Relaxed structures from a DFT study of the Al adatom on Al-terminated CsCl-type RhAl(111)

They can include metastable forms and reference structures, such as a clean host or a free molecule. Learned potentials proposed many of the starting structures, and made any amorphous part.

The clean face (6 Al and 5 Rh atoms), relaxed in r2SCAN with the first 5 atoms held:
11
Lattice="4.2123 0 0 2.1061 3.648 0 0 0 24" pbc="T T F"
Al 0 0 6.5
Rh 2.106 1.216 7.36
Al 4.212 2.432 8.22
Rh 0 0 9.079
Al 2.106 1.216 9.939
Rh 4.212 2.432 10.798
Al 0 0 11.661
Rh 2.106 1.216 12.461
Al 4.212 2.432 13.49
Rh 0 0 14.157
Al 2.106 1.216 15.006

A slab (54 Al and 45 Rh atoms), relaxed in r2SCAN with the first 45 atoms held:
99
Lattice="12.6369 0 0 6.3184 10.9439 0 0 0 24" pbc="T T F"
Al 0 0 6.5
Al 4.212 0 6.5
Al 8.425 0 6.5
Al 2.106 3.648 6.5
Al 6.318 3.648 6.5
Al 10.531 3.648 6.5
Al 4.212 7.296 6.5
Al 8.425 7.296 6.5
Al 12.637 7.296 6.5
Rh 2.106 1.216 7.36
Rh 6.318 1.216 7.36
Rh 10.531 1.216 7.36
Rh 4.212 4.864 7.36
Rh 8.425 4.864 7.36
Rh 12.637 4.864 7.36
Rh 6.318 8.512 7.36
Rh 10.531 8.512 7.36
Rh 14.743 8.512 7.36
Al 4.212 2.432 8.22
Al 8.425 2.432 8.22
Al 12.637 2.432 8.22
Al 6.318 6.08 8.22
Al 10.531 6.08 8.22
Al 14.743 6.08 8.22
Al 8.425 9.728 8.22
Al 12.637 9.728 8.22
Al 16.849 9.728 8.22
Rh 0 0 9.079
Rh 4.212 0 9.079
Rh 8.425 0 9.079
Rh 2.106 3.648 9.079
Rh 6.318 3.648 9.079
Rh 10.531 3.648 9.079
Rh 4.212 7.296 9.079
Rh 8.425 7.296 9.079
Rh 12.637 7.296 9.079
Al 2.106 1.216 9.939
Al 6.318 1.216 9.939
Al 10.531 1.216 9.939
Al 4.212 4.864 9.939
Al 8.425 4.864 9.939
Al 12.637 4.864 9.939
Al 6.318 8.512 9.939
Al 10.531 8.512 9.939
Al 14.743 8.512 9.939
Rh 4.212 2.432 10.798
Rh 8.425 2.432 10.798
Rh 12.637 2.432 10.798
Rh 6.318 6.08 10.798
Rh 10.531 6.08 10.798
Rh 14.743 6.08 10.798
Rh 8.425 9.728 10.798
Rh 12.637 9.728 10.798
Rh 16.849 9.728 10.798
Al 0 0 11.664
Al 4.212 0 11.664
Al 8.425 0 11.664
Al 2.106 3.648 11.664
Al 6.318 3.648 11.664
Al 10.531 3.648 11.664
Al 4.212 7.296 11.664
Al 8.425 7.296 11.664
Al 12.637 7.296 11.664
Rh 2.106 1.216 12.462
Rh 6.318 1.216 12.462
Rh 10.531 1.216 12.462
Rh 4.212 4.864 12.462
Rh 8.425 4.864 12.462
Rh 12.637 4.864 12.462
Rh 6.318 8.512 12.462
Rh 10.531 8.512 12.462
Rh 14.743 8.512 12.462
Al 4.212 2.432 13.494
Al 8.425 2.432 13.494
Al 12.637 2.432 13.494
Al 6.318 6.08 13.494
Al 10.531 6.08 13.494
Al 14.743 6.08 13.494
Al 8.425 9.728 13.494
Al 12.637 9.728 13.494
Al 16.849 9.728 13.494
Rh 0 0 14.16
Rh 4.212 0 14.16
Rh 8.425 0 14.16
Rh 2.106 3.648 14.16
Rh 6.318 3.648 14.16
Rh 10.531 3.648 14.16
Rh 4.212 7.296 14.16
Rh 8.425 7.296 14.16
Rh 12.637 7.296 14.16
Al 2.106 1.216 15.011
Al 6.318 1.216 15.011
Al 10.531 1.216 15.011
Al 4.212 4.864 15.011
Al 8.425 4.864 15.011
Al 12.637 4.864 15.011
Al 6.318 8.512 15.011
Al 10.531 8.512 15.011
Al 14.743 8.512 15.011

A slab (55 Al and 45 Rh atoms), relaxed in r2SCAN with the first 45 atoms held:
100
Lattice="12.6369 0 0 6.3184 10.9439 0 0 0 24" pbc="T T F"
Al 0 0 6.5
Al 4.212 0 6.5
Al 8.425 0 6.5
Al 2.106 3.648 6.5
Al 6.318 3.648 6.5
Al 10.531 3.648 6.5
Al 4.212 7.296 6.5
Al 8.425 7.296 6.5
Al 12.637 7.296 6.5
Rh 2.106 1.216 7.36
Rh 6.318 1.216 7.36
Rh 10.531 1.216 7.36
Rh 4.212 4.864 7.36
Rh 8.425 4.864 7.36
Rh 12.637 4.864 7.36
Rh 6.318 8.512 7.36
Rh 10.531 8.512 7.36
Rh 14.743 8.512 7.36
Al 4.212 2.432 8.22
Al 8.425 2.432 8.22
Al 12.637 2.432 8.22
Al 6.318 6.08 8.22
Al 10.531 6.08 8.22
Al 14.743 6.08 8.22
Al 8.425 9.728 8.22
Al 12.637 9.728 8.22
Al 16.849 9.728 8.22
Rh 0 0 9.079
Rh 4.212 0 9.079
Rh 8.425 0 9.079
Rh 2.106 3.648 9.079
Rh 6.318 3.648 9.079
Rh 10.531 3.648 9.079
Rh 4.212 7.296 9.079
Rh 8.425 7.296 9.079
Rh 12.637 7.296 9.079
Al 2.106 1.216 9.939
Al 6.318 1.216 9.939
Al 10.531 1.216 9.939
Al 4.212 4.864 9.939
Al 8.425 4.864 9.939
Al 12.637 4.864 9.939
Al 6.318 8.512 9.939
Al 10.531 8.512 9.939
Al 14.743 8.512 9.939
Rh 4.212 2.432 10.732
Rh 8.421 2.434 10.802
Rh 12.64 2.434 10.802
Rh 6.318 6.076 10.802
Rh 10.531 6.08 10.828
Rh 14.743 6.076 10.802
Rh 8.428 9.73 10.802
Rh 12.634 9.73 10.802
Rh 16.849 9.728 10.784
Al 10.531 3.644 11.671
Al 6.323 3.651 11.679
Al 14.738 3.651 11.679
Al 8.421 7.298 11.671
Al 12.64 7.298 11.671
Al 16.849 7.307 11.652
Al 10.531 10.938 11.679
Al 14.753 10.938 11.652
Al 18.946 10.938 11.652
Rh 2.093 1.208 12.471
Rh 6.331 1.208 12.471
Rh 10.531 1.217 12.457
Rh 8.398 4.849 12.488
Rh 12.663 4.849 12.488
Rh 4.212 4.879 12.471
Rh 6.319 8.512 12.457
Rh 10.531 8.543 12.488
Rh 14.743 8.512 12.457
Al 4.212 2.432 13.156
Al 8.419 2.435 13.514
Al 12.642 2.435 13.514
Al 6.319 6.074 13.514
Al 10.531 6.08 13.511
Al 14.743 6.074 13.514
Al 8.43 9.731 13.514
Al 12.631 9.731 13.514
Al 16.849 9.728 13.466
Rh 10.531 3.652 14.165
Rh 8.428 7.294 14.165
Rh 12.633 7.294 14.165
Rh 16.849 7.323 14.15
Rh 14.766 10.93 14.15
Rh 18.932 10.93 14.15
Rh 4.212 0.115 14.253
Rh 2.206 3.59 14.253
Rh 6.218 3.59 14.253
Al 10.531 1.219 15.007
Al 8.435 4.87 15.014
Al 12.627 4.87 15.014
Al 6.321 8.51 15.007
Al 10.531 8.5 15.014
Al 14.741 8.511 15.007
Al 1.959 1.131 15.054
Al 6.466 1.131 15.054
Al 4.212 5.034 15.054
Al 4.212 2.432 15.703
